Relaxed crystal structures

Zn2GeSe4 (I-4), relaxed in HSE06:
{"group": "I-4", "cell": {"a": 5.503, "c": 11.19}, "sites": [["Ge", "2a", 0, 0, 0], ["Zn", "2b", 0, 0, 0.5], ["Zn", "2c", 0, 0.5, 0.25], ["Se", "8g", 0.2572, 0.2241, 0.1302]]}

Mg2CdZn2Se5 (Imm2), relaxed in HSE06:
{"group": "Imm2", "cell": {"a": 4.155, "b": 20.769, "c": 5.923}, "sites": [["Mg", "4d", 0, 0.2003, 0], ["Cd", "2a", 0, 0, 0.0044], ["Zn", "4d", 0, 0.4, 0.0013], ["Se", "2b", 0, 0.5, 0.2279], ["Se", "4d", 0, 0.1029, 0.269], ["Se", "4d", 0, 0.3031, 0.2453]]}

Cd2ZnSe3 (Imm2), relaxed in HSE06:
{"group": "Imm2", "cell": {"a": 4.228, "b": 12.718, "c": 6.006}, "sites": [["Cd", "4d", 0, 0.3365, 0], ["Zn", "2a", 0, 0, 0.0004], ["Se", "2b", 0, 0.5, 0.7248], ["Se", "4d", 0, 0.1592, 0.7654]]}

Cd2ZnSe3 (Cc), relaxed in HSE06:
{"group": "Cc", "cell": {"a": 7.333, "b": 12.74, "c": 7.315, "beta": 109.2}, "sites": [["Zn", "4a", 0, 0.0798, 0], ["Cd", "4a", 0, 0.4159, 0.0013], ["Cd", "4a", 0.0017, 0.2456, 0.5012], ["Se", "4a", 0.1428, 0.4154, 0.3848], ["Se", "4a", 0.12, 0.2396, 0.8842], ["Se", "4a", 0.1157, 0.0742, 0.3611]]}
